Relaxed surfaces of CuSbCs2Se4 (Fddd)

Miller indices refer to the conventional cell with roughly a = 6.2 Å, b = 14.2 Å, c = 25.0 Å. A slab's termination, or an adsorbate's site, needn't be the most stable one. Unless it was free, the lattice is the bulk crystal's, which may come from another functional.

A (011) slab (8 Cs, 4 Cu, 4 Sb and 16 Se atoms), relaxed in r2SCAN+rVV10:
32
Lattice="6.1805 0 0 0 14.0971 0 0 0 26.9675" pbc="T T F"
Cs 5.494 5.79 8.351
Cs 3.777 12.838 8.351
Se 3.825 2.432 8.546
Se 5.446 9.48 8.546
Se 2.359 6.948 9.925
Se 0.731 13.996 9.925
Cu 2.269 1.838 10.414
Sb 5.427 1.858 10.359
Cu 0.822 8.886 10.414
Sb 3.843 8.906 10.359
Se 0.75 3.768 10.936
Se 2.34 10.816 10.936
Se 3.881 1.249 12.23
Se 5.39 8.297 12.23
Cs 3.847 4.98 12.709
Cs 5.423 12.029 12.709
Cs 0.757 2.073 14.259
Cs 2.333 9.121 14.259
Se 0.79 5.804 14.737
Se 2.3 12.853 14.737
Se 3.84 3.285 16.031
Se 5.43 10.333 16.031
Sb 2.337 5.195 16.608
Cu 5.359 5.215 16.554
Sb 0.753 12.244 16.608
Cu 3.912 12.263 16.554
Se 5.449 0.105 17.042
Se 3.821 7.154 17.042
Se 0.734 4.621 18.422
Se 2.356 11.67 18.422
Cs 2.404 1.263 18.616
Cs 0.686 8.312 18.616

A (111) slab (8 Cs, 4 Cu, 4 Sb and 16 Se atoms), relaxed in r2SCAN+rVV10 with the first 13 atoms held:
32
Lattice="7.6952 0 0 1.241 12.5328 0 0 0 27.194" pbc="T T F"
Se 6.393 9.876 11.576
Cs 0.683 6.703 11.746
Se 6.524 3.536 11.897
Cu 4.53 8.281 12.111
Se 1.304 0.498 12.307
Se 2.668 9.478 13.294
Cu 7.137 1.695 13.49
Se 5.143 6.441 13.704
Cs 3.289 3.273 13.856
Se 5.275 0.1 14.025
Sb 3.289 7.642 14.868
Cs 7.137 9.22 15.234
Se 1.435 6.051 15.385
Se 7.677 7.734 8.331
Cs 5.82 4.642 8.351
Se 7.573 1.3 8.579
Sb 5.728 8.994 9.212
Cs 1.961 10.382 9.779
Se 4.041 7.228 10.027
Se 2.561 3.897 10.319
Cs 4.531 0.714 10.522
Sb 0.69 2.33 10.658
Se 7.443 2.956 15.517
Cs 3.352 11.985 15.853
Sb 6.311 0.783 16.271
Se 3.826 8.476 17.155
Cu 1.601 7.486 17.369
Cs 5.697 5.275 17.55
Se 4.368 1.434 17.871
Cu 6.576 11.975 18.445
Se 8.249 10.489 18.559
Se 7.658 8.215 18.77

A (001) slab (4 Cs, 2 Cu, 2 Sb and 8 Se atoms), relaxed in r2SCAN+rVV10:
16
Lattice="6.1805 0 0 3.0903 7.0475 0 0 0 25.7244" pbc="T T F"
Cs 2.318 1.762 8.153
Se 5.403 3.923 8.38
Se 8.503 6.649 8.38
Sb 3.863 5.286 9.772
Cu 6.953 5.286 9.816
Se 2.341 3.915 11.204
Se 5.384 6.656 11.204
Cs 5.408 1.762 11.458
Cs 3.863 5.286 14.267
Se 3.887 0.391 14.52
Se 6.929 3.132 14.52
Cu 2.318 1.762 15.908
Sb 5.408 1.762 15.953
Se 0.768 0.399 17.344
Se 3.868 3.125 17.344
Cs 6.953 5.286 17.571

A (112) slab (20 Cs, 10 Cu, 10 Sb and 40 Se atoms), relaxed in r2SCAN+rVV10 with the first 28 atoms held:
80
Lattice="7.6952 0 0 -2.7312 26.9147 0 0 0 29.2181" pbc="T T F"
Cs 0.558 6.62 12.644
Cs 0.434 26.806 12.644
Se 2.544 3.479 13.128
Se 2.427 23.673 13.145
Cu 4.406 5.15 13.325
Cu 1.799 11.879 13.325
Sb -0.807 18.607 13.325
Sb 4.281 25.336 13.325
Se 3.661 13.55 13.522
Se 1.047 20.27 13.505
Cs 5.647 10.409 14.007
Cs 3.04 17.138 14.007
Se 6.391 0.541 14.49
Se 3.793 7.278 14.507
Se 6.268 4.221 14.728
Se -1.56 24.399 14.711
Cs -0.807 14.539 15.212
Cs 4.281 21.267 15.212
Se 1.186 11.406 15.713
Se -1.429 18.127 15.696
Sb 5.647 6.34 15.893
Sb 3.04 13.069 15.893
Cu 0.434 19.798 15.893
Cu -2.173 26.526 15.893
Se 2.42 1.283 16.09
Se -0.194 8.004 16.073
Cs 1.799 4.871 16.574
Cs 1.675 25.057 16.574
Sb 2.98 24.123 8.273
Se 1.322 11.201 8.362
Cu 2.173 2.963 8.687
Cs 3.258 8.058 8.904
Se 4.642 16.108 8.869
Cs 0.579 14.763 8.994
Se 1.234 4.925 9.358
Se 0.99 25.129 9.366
Se 3.809 1.677 9.589
Se 3.225 22.002 9.57
Cs 4.461 12.26 10.083
Cs 2.1 18.631 10.09
Se 6.374 9.006 10.632
Sb 0.542 10.639 10.637
Sb 3.239 3.953 10.771
Cu 2.89 24.119 10.81
Se 3.517 15.485 10.948
Cu 5.465 16.951 10.939
Se 4.874 25.75 10.94
Se 5.024 5.664 10.971
Cs -0.842 22.549 11.19
Cs 6.977 2.498 11.422
Se 5.113 19.382 11.739
Se -0.048 12.733 11.894
Se 2.402 9.761 12.079
Se -0.174 16.474 12.151
Se 2.407 15.202 17.067
Se -0.169 21.915 17.139
Se 2.281 18.944 17.324
Se 4.815 12.294 17.479
Cs 5.682 2.264 17.796
Cs 3.075 9.127 18.028
Se 4.904 26.013 18.247
Se 5.054 5.927 18.278
Cu 4.463 14.725 18.279
Se -1.285 16.192 18.27
Sb 1.725 0.809 18.447
Cu -0.657 7.557 18.408
Sb 1.691 21.037 18.581
Se 3.554 22.671 18.586
Cs 0.133 13.045 19.128
Cs 5.467 19.416 19.136
Se 1.155 3.085 19.629
Se 6.703 9.674 19.648
Se 1.242 6.547 19.852
Se 0.999 26.751 19.86
Cs 1.654 16.913 20.224
Se 5.286 15.568 20.349
Cs -1.025 23.618 20.314
Cu 2.791 1.799 20.532
Sb -0.747 7.553 20.945
Se 0.911 20.475 20.856

A (155) slab (20 Cs, 10 Cu, 10 Sb and 40 Se atoms), relaxed in r2SCAN+rVV10 with the first 32 atoms held:
80
Lattice="14.0971 0 0 3.5232 16.6132 0 0 0 27.9301" pbc="T T F"
Se 6.892 6.78 11.829
Se 9.375 3.398 12.034
Cu 8.809 8.393 11.978
Cs 5.645 3.258 12.36
Se 13.941 8.236 12.404
Sb 15.858 9.83 12.546
Se 2.326 4.816 12.594
Cs 11.974 16.402 12.731
Cs 12.693 4.696 12.928
Sb 8.809 11.268 13.114
Se 8.243 16.282 13.065
Cs 1.402 1.226 13.299
Se 10.726 12.862 13.255
Se 11.769 1.086 13.626
Cu 15.858 12.705 13.681
Se 3.677 14.318 13.83
Se 6.892 12.528 14.1
Cu 8.809 14.142 14.249
Se 9.375 9.147 14.305
Cs 5.645 9.007 14.631
Se 13.941 13.984 14.675
Sb 15.858 15.579 14.817
Se 2.326 10.565 14.865
Cs 8.45 5.538 15.002
Cs 12.693 10.444 15.199
Se 4.72 5.417 15.336
Sb 5.286 0.403 15.384
Se 7.203 1.997 15.526
Cs 15.499 6.975 15.57
Se 11.769 6.835 15.896
Cu 12.334 1.84 15.952
Se 14.251 3.453 16.101
Cs 11.819 4.479 8.331
Sb 12.315 16.195 8.376
Se 8.102 4.605 8.638
Cs 4.785 6.261 8.924
Se 15.185 6.173 9.181
Se 10.562 1.216 9.265
Se 3.585 2.64 9.333
Se 6.86 0.922 9.49
Cu 1.965 0.926 9.788
Se 12.641 14.172 9.824
Cu 8.617 2.499 9.85
Se 14.038 2.299 10.142
Cs 8.964 14.31 10.174
Se 5.592 15.367 10.209
Sb 1.74 4.041 10.275
Cs 11.997 10.659 10.421
Cs 16.12 15.372 10.629
Sb 8.797 5.543 10.831
Se 8.294 10.528 10.786
Se 10.732 7.096 10.915
Cs 4.891 12.056 11.122
Cu 1.752 6.965 11.446
Se 15.253 11.948 11.392
Se 3.679 8.547 11.583
Se 3.367 1.686 16.347
Cu 5.294 3.269 16.484
Se 9.414 14.899 16.538
Cs 5.679 14.79 16.808
Se 10.412 3.138 17.015
Sb 12.347 4.69 17.099
Se 16.373 16.318 17.144
Cs 8.547 11.475 17.301
Cs 12.67 16.187 17.509
Sb 5.307 6.193 17.655
Se 4.978 11.479 17.721
Se 7.105 7.934 17.788
Cs 15.702 12.536 17.756
Cu 12.526 7.734 18.08
Cu 5.082 9.307 18.142
Se 12.026 12.675 18.106
Se 14.283 9.311 18.44
Se 3.461 7.593 18.597
Se 5.959 4.06 18.749
Se 10.582 9.017 18.665
Cs 2.261 3.972 19.006
Se 13.041 5.628 19.292
Cs 9.325 5.754 19.6
Sb 12.352 10.651 19.554

A (131) slab (12 Cs, 6 Cu, 6 Sb and 24 Se atoms), relaxed in r2SCAN+rVV10 with the first 16 atoms held:
48
Lattice="11.6454 0 0 2.4601 12.3515 0 0 0 26.8973" pbc="T T F"
Sb 2.337 4.291 11.887
Se 11.942 5.73 11.959
Cs 8.159 5.893 12.132
Se 4.376 5.686 12.249
Se 6.12 8.931 12.449
Cs 2.337 8.724 12.566
Se 10.199 8.887 12.74
Sb 8.159 10.325 12.811
Se 9.466 2.612 13.386
Cs 5.699 2.407 13.49
Se 1.933 2.571 13.652
Cu 11.522 4.008 13.736
Cu 5.699 10.042 14.66
Se 3.643 11.479 14.744
Cs 11.522 11.644 14.905
Se 7.755 11.439 15.01
Sb 7.552 4.859 8.021
Cs 2.053 6.535 8.41
Se 9.664 6.052 8.669
Cs 7.87 9.224 8.818
Sb 13.386 10.918 8.902
Se 5.741 6.406 8.964
Se 3.839 9.578 9.164
Se 11.563 9.169 9.371
Se 2.986 3.187 9.75
Cs 10.663 2.861 9.905
Se 7.03 3.108 9.898
Cu 5.091 4.473 10.208
Cu 10.858 10.651 11.092
Se 8.802 12.037 11.101
Se 12.878 11.951 11.263
Cs 4.92 12.203 11.318
Sb 9.324 3.505 15.754
Se 11.156 5.264 15.797
Cs 3.255 5.374 15.968
Se 7.139 4.727 16.176
Cs 9.047 8.142 16.277
Se 5.302 8.405 16.483
Se 12.783 8.66 16.613
Sb 3.309 9.895 16.658
Cu 6.18 2.776 17.041
Cs 0.722 1.891 17.128
Se 4.099 2.033 17.153
Se 8.045 1.48 17.625
Cu 12.417 10.667 18.169
Se 10.287 11.5 18.249
Cs 6.714 11.276 18.558
Se 3 11.092 18.84

A (131) slab (12 Cs, 6 Cu, 6 Sb and 24 Se atoms), relaxed in r2SCAN+rVV10 with the first 16 atoms held:
48
Lattice="11.6454 0 0 2.4601 12.3515 0 0 0 26.8973" pbc="T T F"
Sb 2.337 4.291 11.887
Se 11.942 5.73 11.959
Cs 8.159 5.893 12.132
Se 4.376 5.686 12.249
Se 6.12 8.931 12.449
Cs 2.337 8.724 12.566
Se 10.199 8.887 12.74
Sb 8.159 10.325 12.811
Se 9.466 2.612 13.386
Cs 5.699 2.407 13.49
Se 1.933 2.571 13.652
Cu 11.522 4.008 13.736
Cu 5.699 10.042 14.66
Se 3.643 11.479 14.744
Cs 11.522 11.644 14.905
Se 7.755 11.439 15.01
Sb 7.543 4.844 8.024
Cs 2.025 6.531 8.4
Se 9.651 6.043 8.673
Cs 7.85 9.216 8.815
Se 5.715 6.4 8.917
Sb 13.379 10.911 8.913
Se 3.83 9.564 9.169
Se 11.536 9.176 9.333
Se 2.965 3.194 9.743
Cs 10.65 2.855 9.927
Se 7.023 3.112 9.911
Cu 5.078 4.481 10.194
Cu 10.857 10.643 11.085
Se 8.794 12.031 11.095
Se 12.881 11.94 11.272
Cs 4.92 12.206 11.312
Sb 9.34 3.503 15.769
Se 11.146 5.305 15.759
Cs 3.282 5.353 15.966
Se 7.123 4.661 16.193
Cs 9.012 8.123 16.284
Se 5.3 8.405 16.482
Se 12.781 8.603 16.531
Sb 3.288 9.873 16.636
Cs 0.704 1.886 17.136
Se 4.099 2.027 17.114
Cu 6.233 2.648 17.073
Se 8.106 1.383 17.698
Cu 12.333 10.522 18.099
Se 10.24 11.425 18.305
Cs 6.654 11.286 18.556
Se 2.903 11.053 18.81

A (121) slab (20 Cs, 10 Cu, 10 Sb and 40 Se atoms), relaxed in r2SCAN+rVV10 with the first 24 atoms held:
80
Lattice="12.5941 0 0 -3.0331 18.5004 0 0 0 27.1864" pbc="T T F"
Se 1.886 17.439 11.837
Se 10.453 3.576 11.852
Cs -0.318 11.305 12.149
Cs 5.221 15.93 12.149
Cs 4.34 2.57 12.755
Cs 9.879 7.195 12.755
Se 7.675 1.062 13.067
Se -0.892 14.924 13.052
Se 1.377 0.436 13.599
Sb 8.687 3.283 13.593
Se 6.921 5.048 13.584
Se 3.398 6.142 13.603
Sb 1.632 7.908 13.593
Se 8.942 10.754 13.588
Cu 7.171 12.533 13.593
Cu 0.115 17.158 13.593
Se 2.645 10.129 14.119
Se 8.178 14.767 14.135
Cs 0.441 3.996 14.432
Cs 5.979 8.621 14.432
Cs 2.065 13.761 15.037
Cs 7.604 18.386 15.037
Se -0.134 7.614 15.334
Se 5.4 12.252 15.349
Cs 2.96 17.437 8.236
Cs 11.499 3.346 8.475
Se 0.381 10.879 8.593
Se 6.092 15.803 8.604
Sb 3.068 4.11 8.816
Sb 7.323 17.959 8.77
Se 10.646 10.783 8.926
Se 8.53 1.284 9.017
Se -0.229 15.205 8.958
Se 4.737 2.253 9.105
Cu 0.758 13.038 9.21
Se -1.1 6.893 9.447
Cu 9.972 8.619 9.487
Se 4.24 6.135 9.849
Cs 7.382 4.629 9.862
Cs 3.799 9.69 10.038
Cs 1.878 0.226 10.122
Se 7.719 8.64 10.16
Cs 8.973 14.565 10.407
Se 0.601 7.785 10.832
Se 1.47 3.817 10.871
Se 2.476 13.434 10.976
Sb 8.203 10.953 11.148
Sb 0.804 15.27 11.25
Se 8.098 18.051 11.246
Cu 9.393 1.312 11.272
Cu 2.244 6.099 11.265
Se 5.993 12.16 11.51
Se 1.293 17.531 15.676
Cu 8.076 5.091 15.921
Cu 0.926 9.878 15.914
Se -0.812 11.64 15.941
Sb 6.482 14.421 15.937
Sb 2.116 0.238 16.039
Se 4.81 16.257 16.21
Se 8.85 7.374 16.315
Se 9.718 3.406 16.355
Cs -1.687 15.126 16.779
Se 2.601 2.551 17.026
Cs 6.52 1.5 17.148
Cs 8.441 10.965 17.064
Se 6.079 5.056 17.337
Cs 2.937 6.562 17.324
Cu 0.347 2.572 17.7
Se 11.42 4.298 17.739
Cu 6.528 16.653 17.976
Se 5.582 8.938 18.081
Se 1.789 9.907 18.17
Se 7.515 14.486 18.229
Se 12.267 0.408 18.26
Sb 7.251 7.081 18.37
Sb -0.037 11.732 18.416
Se 9.938 0.311 18.594
Se 1.194 13.888 18.582
Cs -1.18 7.844 18.712
Cs 4.327 12.254 18.95

A (121) slab (20 Cs, 10 Cu, 10 Sb and 40 Se atoms), relaxed in r2SCAN+rVV10 with the first 24 atoms held:
80
Lattice="12.5941 0 0 -3.0331 18.5004 0 0 0 27.1864" pbc="T T F"
Se 1.886 17.439 11.837
Se 10.453 3.576 11.852
Cs -0.318 11.305 12.149
Cs 5.221 15.93 12.149
Cs 4.34 2.57 12.755
Cs 9.879 7.195 12.755
Se 7.675 1.062 13.067
Se -0.892 14.924 13.052
Se 1.377 0.436 13.599
Sb 8.687 3.283 13.593
Se 6.921 5.048 13.584
Se 3.398 6.142 13.603
Sb 1.632 7.908 13.593
Se 8.942 10.754 13.588
Cu 7.171 12.533 13.593
Cu 0.115 17.158 13.593
Se 2.645 10.129 14.119
Se 8.178 14.767 14.135
Cs 0.441 3.996 14.432
Cs 5.979 8.621 14.432
Cs 2.065 13.761 15.037
Cs 7.604 18.386 15.037
Se -0.134 7.614 15.334
Se 5.4 12.252 15.349
Cs 3 17.209 8.226
Cs 11.461 3.228 8.439
Se 6.169 15.673 8.615
Se 0.476 10.725 8.696
Sb 3.214 3.893 8.8
Sb 7.349 17.857 8.77
Se 10.733 10.574 8.985
Se -0.204 15.058 8.98
Se 8.518 1.114 9.101
Se 4.863 2.035 9.08
Se -1.07 6.722 9.213
Cu 0.804 12.912 9.269
Cu 10.022 8.403 9.437
Cs 7.548 4.545 9.786
Cs 1.917 0.033 10.065
Se 4.342 5.785 10.12
Se 7.782 8.565 10.121
Cs 3.602 9.36 10.303
Cs 8.994 14.483 10.467
Se 1.493 3.483 10.732
Se 2.515 13.404 11.031
Sb 8.189 10.888 11.134
Se 0.397 7.086 11.155
Se 8.132 18.018 11.242
Cu 9.479 1.298 11.322
Sb 0.841 15.239 11.267
Cu 2.332 5.659 11.413
Se 5.935 11.97 11.586
Se 1.352 17.722 15.6
Cu 7.987 5.532 15.773
Cu 0.841 9.893 15.864
Se -0.846 11.673 15.944
Sb 6.445 14.452 15.92
Se 9.922 4.105 16.031
Sb 2.13 0.303 16.052
Se 4.771 16.287 16.155
Se 8.826 7.708 16.455
Cs -1.707 15.208 16.72
Cs 6.717 1.831 16.884
Se 2.538 2.626 17.066
Se 5.977 5.406 17.066
Cs 8.403 11.158 17.121
Cs 2.772 6.646 17.4
Cu 0.297 2.788 17.75
Cu 6.482 16.779 17.917
Se 11.389 4.468 17.973
Se 5.456 9.156 18.107
Se 1.801 10.077 18.086
Se 12.18 0.617 18.201
Se 7.49 14.633 18.206
Sb 7.105 7.298 18.386
Sb -0.063 11.834 18.417
Se 9.843 0.466 18.49
Se 1.117 14.018 18.571
Cs -1.141 7.962 18.747
Cs 4.287 12.482 18.96

A (133) slab (16 Cs, 8 Cu, 8 Sb and 32 Se atoms), relaxed in r2SCAN+rVV10 with the first 30 atoms held:
64
Lattice="11.6454 0 0 -4.2649 13.4365 0 0 0 29.1249" pbc="T T F"
Se -1.508 10.775 12.054
Se 2.572 10.652 12.321
Cs 6.355 10.883 12.265
Cu 1.434 2.302 12.438
Cs 3.894 7.158 12.612
Se 7.661 7.384 12.567
Se 0.128 7.272 12.812
Se -0.622 3.661 12.914
Cs 7.257 3.774 13.115
Se 3.49 3.548 13.159
Cu -1.928 8.63 13.288
Se 8.58 0.281 13.406
Cs 4.797 0.05 13.461
Se 1.014 0.158 13.673
Sb 10.619 1.521 14.138
Sb 7.257 7.849 14.987
Se 5.217 9.213 15.452
Se -2.349 9.09 15.719
Cs 1.434 9.321 15.664
Cu 8.159 0.741 15.837
Cs -1.026 5.596 16.01
Se 2.741 5.822 15.966
Se 6.853 5.71 16.21
Se 6.103 2.099 16.313
Cs 2.337 2.212 16.513
Se 10.215 1.987 16.558
Cu 4.797 7.068 16.687
Se -0.606 12.155 16.804
Cs 7.257 11.924 16.86
Se 3.474 12.032 17.071
Sb 5.131 11.137 8.061
Cs -0.563 12.438 8.743
Se 3.117 12.721 8.825
Se 7.267 12.096 8.944
Se 0.621 8.967 9.093
Cs 8.463 8.514 9.297
Se 4.785 8.976 9.429
Se 4.5 5.177 9.518
Cu 6.649 4.201 9.579
Se 8.716 4.972 9.626
Cs 0.583 5.372 9.736
Cs 9.798 1.616 10.045
Se 1.844 1.826 10.043
Se 6.038 1.883 10.035
Cu 3.385 10.782 10.092
Sb 3.878 3.074 10.722
Sb 0.497 9.39 11.502
Sb 1.469 13.417 17.623
Sb 2.353 6.296 18.403
Cu -1.419 12.025 19.033
Se 0.193 7.488 19.09
Se 4.387 7.544 19.082
Cs 8.078 7.755 19.08
Cs 5.648 3.999 19.389
Se 9.16 4.398 19.499
Cu -0.418 5.17 19.546
Se 1.731 4.194 19.607
Se 1.446 0.394 19.696
Cs 9.413 0.856 19.828
Se 5.61 0.403 20.032
Se 6.345 10.711 20.181
Se -1.15 10.087 20.3
Cs 2.529 10.369 20.382
Sb -3.165 11.67 21.064

A (311) slab (24 Cs, 12 Cu, 12 Sb and 48 Se atoms), relaxed in r2SCAN+rVV10 with the first 36 atoms held:
96
Lattice="14.0971 0 0 -3.5275 18.5697 0 0 0 28.4688" pbc="T T F"
Cs 8.45 6.891 12.084
Se 4.72 6.543 12.153
Cs 2.119 14.764 12.322
Se 5.849 15.112 12.253
Sb 12.334 4.681 12.457
Cs 2.121 2.47 12.83
Se 5.852 2.822 12.781
Se 3.677 11.406 12.899
Cu 8.809 10.956 12.965
Se -0.156 10.51 13.05
Se 0.152 17.678 13.387
Se 10.415 16.783 13.538
Cu 5.284 17.232 13.473
Cs 1.402 7.148 13.607
Se 11.769 6.797 13.656
Sb 5.286 4.938 13.98
Cs -2.123 13.424 14.115
Se 8.243 13.076 14.184
Se 12.9 3.075 14.284
Cs 9.17 2.727 14.354
Sb 1.761 11.213 14.488
Se 9.375 9.354 14.812
Cs 5.645 9.003 14.861
Se 7.201 17.938 14.931
Cu -1.765 17.489 14.996
Se 3.367 17.043 15.082
Se 7.203 5.641 15.418
Cu 12.334 5.195 15.504
Se 3.369 4.746 15.569
Cs 4.925 13.681 15.639
Se 1.195 13.329 15.688
Sb 8.809 11.47 16.012
Cs 4.927 1.387 16.147
Se 1.197 1.039 16.216
Se 2.326 9.608 16.316
Cs -1.404 9.26 16.385
Sb 1.64 10.322 8.206
Se 13.135 1.817 8.325
Cs 9.337 1.692 8.371
Cs 5.654 7.321 8.721
Se 6.073 3.736 8.889
Se 9.209 8.252 8.854
Se 7.293 16.957 8.892
Se 1.318 1.741 9.007
Se 3.347 15.832 9.06
Se 3.698 3.656 9.237
Cu -1.969 18.095 9.288
Se 0.979 12.223 9.603
Cs 4.876 12.532 9.708
Cu 12.56 3.476 9.758
Sb 8.74 10.54 9.752
Cs 5.013 0.312 10.013
Se 2.512 8.897 10.027
Se -1.489 15.956 9.987
Cs -1.53 8.334 10.181
Sb 5.312 16.618 10.306
Se 0.107 4.94 10.823
Cs 9.262 14.466 10.82
Se 10.479 3.916 10.95
Cu 5.16 4.369 11.008
Se 10.669 11.054 11.412
Se 6.899 10.151 11.546
Cu 1.719 10.836 11.476
Se 8.281 0.166 11.571
Cs 11.962 0.463 11.679
Sb -1.922 17.606 11.916
Sb 5.441 17.114 16.553
Cs 9.182 15.688 16.79
Se 0.148 6 16.922
Se -1.235 15.985 16.898
Cu 5.327 5.315 16.993
Se 10.475 5.097 17.057
Cu 1.886 11.782 17.461
Se 10.665 12.235 17.519
Cs 11.882 1.685 17.649
Se 6.939 11.211 17.645
Sb -1.794 18.103 18.163
Cs 8.576 7.817 18.287
Se 4.534 7.254 18.442
Se 8.535 0.195 18.481
Cs 2.033 15.839 18.456
Sb 12.403 5.611 18.717
Cu 8.584 12.675 18.711
Cs 2.17 3.62 18.761
Se 6.067 3.928 18.866
Se 3.348 12.495 19.232
Cu 5.488 16.626 19.181
Se 3.7 0.319 19.409
Se 5.729 14.41 19.461
Se 11.934 7.899 19.615
Se 0.974 12.415 19.58
Se 10.323 17.763 19.577
Cs 1.392 8.83 19.748
Se 8.008 14.335 20.144
Cs -2.29 14.459 20.097
Sb 5.406 5.829 20.263

A (311) slab (36 Cs, 18 Cu, 18 Sb and 72 Se atoms), relaxed in r2SCAN+rVV10 with the first 32 atoms held:
144
Lattice="14.0971 0 0 -3.5275 18.5697 0 0 0 34.5631" pbc="T T F"
Se 7.203 5.641 15.418
Cu 12.334 5.195 15.504
Se 3.369 4.746 15.569
Cs 4.925 13.681 15.639
Se 1.195 13.329 15.688
Sb 8.809 11.47 16.012
Cs 4.927 1.387 16.147
Se 1.197 1.039 16.216
Se 2.326 9.608 16.316
Cs -1.404 9.26 16.385
Sb 5.284 17.746 16.52
Se -1.199 15.887 16.844
Cs 9.168 15.535 16.893
Cu 5.286 5.452 17.028
Se 0.154 5.901 16.962
Se 10.418 5.006 17.113
Se 10.726 12.174 17.45
Cu 1.761 11.728 17.535
Se 6.892 11.278 17.601
Se 8.246 1.292 17.719
Cs 11.976 1.644 17.67
Sb -1.765 18.003 18.043
Se 4.72 7.571 18.247
Cs 8.45 7.92 18.178
Se 5.849 16.141 18.347
Cs 2.119 15.793 18.416
Sb 12.334 5.709 18.551
Cs 2.121 3.498 18.924
Se 5.852 3.85 18.875
Se 3.677 12.434 18.994
Se -0.156 11.539 19.145
Cu 8.809 11.985 19.059
Sb 1.776 10.183 8.124
Cs 9.583 1.657 8.336
Se 13.301 1.758 8.546
Cs 5.717 7.131 8.662
Se 9.21 8.205 8.733
Se 1.564 1.95 8.917
Se 6.454 3.554 8.92
Se 7.364 16.93 8.9
Se 4.061 3.63 9.018
Se 3.402 15.823 9.018
Cu -1.787 18.335 9.388
Se 0.995 12.061 9.499
Sb 8.661 10.474 9.623
Cs 4.848 12.524 9.688
Cu 12.678 3.517 9.826
Cs 5.099 0.251 10.033
Se 2.596 8.796 9.996
Cs -1.503 8.458 10.068
Se -1.481 16.225 10.189
Sb 5.36 16.599 10.283
Se 0.13 5.174 10.741
Cs 9.333 14.459 10.763
Se 10.554 3.946 10.952
Cu 5.396 4.116 10.961
Se 6.815 10.046 11.426
Cu 1.768 10.743 11.409
Se 10.517 10.961 11.361
Se 8.348 0.148 11.551
Cs 12.001 0.387 11.796
Se 4.689 6.203 12.022
Cs 8.539 6.953 12.032
Cs 1.923 14.864 12.232
Se 5.875 15.06 12.21
Sb -2.026 17.796 12.185
Sb 12.405 4.808 12.412
Cs 2.214 2.81 12.615
Se 6.007 2.731 12.845
Cu 8.611 10.915 12.848
Se 3.645 11.355 12.869
Se -0.1 10.485 12.988
Cu 5.313 17.153 13.438
Se 0.226 17.816 13.44
Cs 1.447 7.189 13.573
Se 10.416 16.424 13.622
Se 11.765 6.856 13.676
Sb 5.325 4.837 14.032
Cs -2.153 13.273 14.047
Se 8.166 12.998 14.148
Se 13.021 3.185 14.197
Cs 9.296 2.698 14.354
Sb 1.76 11.22 14.502
Cs 5.663 8.997 14.781
Se 9.381 9.367 14.812
Cu -1.689 17.215 14.819
Se 7.206 17.889 14.949
Se 3.39 17.07 15.041
Se 3.657 0.11 19.522
Se 10.41 17.86 19.614
Cu 5.207 18.535 19.745
Se 11.763 7.813 19.752
Cs 1.384 8.182 19.782
Sb 5.287 5.96 20.061
Cs -2.25 14.482 20.209
Se 12.977 4.181 20.415
Se 8.122 13.995 20.367
Cs 9.199 3.907 20.517
Sb 1.722 12.343 20.531
Se 10.728 0.756 20.941
Se 9.379 10.324 20.887
Cs 5.6 9.99 20.99
Cu 1.733 0.027 21.125
Se 3.293 17.933 21.123
Se 7.147 6.695 21.576
Se 3.401 5.825 21.694
Cu 12.532 6.265 21.715
Se 1.039 14.449 21.718
Cs 4.832 14.37 21.948
Sb 8.739 12.372 22.151
Cs 5.124 2.316 22.331
Se 1.171 2.12 22.353
Sb 5.545 17.954 22.378
Cs -1.492 10.226 22.531
Se 2.357 10.976 22.541
Cs 9.143 16.792 22.767
Se -1.301 17.032 23.012
Se 0.231 7.134 23.137
Se 10.627 6.218 23.202
Cu 5.278 6.437 23.154
Cu 1.65 13.064 23.602
Se 10.589 13.234 23.611
Cs 11.81 2.721 23.801
Se 6.916 12.006 23.822
Sb 1.686 0.581 24.281
Se 8.527 0.955 24.374
Cs 8.55 8.722 24.496
Cs 1.948 16.929 24.53
Se 4.45 8.384 24.567
Cu 8.466 13.662 24.737
Cs 2.199 4.656 24.875
Sb 12.483 6.706 24.94
Se 6.052 5.118 25.064
Cu 5.306 17.415 25.175
Se 3.645 1.356 25.545
Se 2.985 13.55 25.545
Se 0.593 13.626 25.643
Se 5.482 15.229 25.646
Se 13.779 0.25 25.664
Se 11.934 8.975 25.83
Cs 1.33 10.049 25.901
Se 7.843 15.422 26.017
Cs -2.536 15.522 26.227
Sb 5.271 6.996 26.439
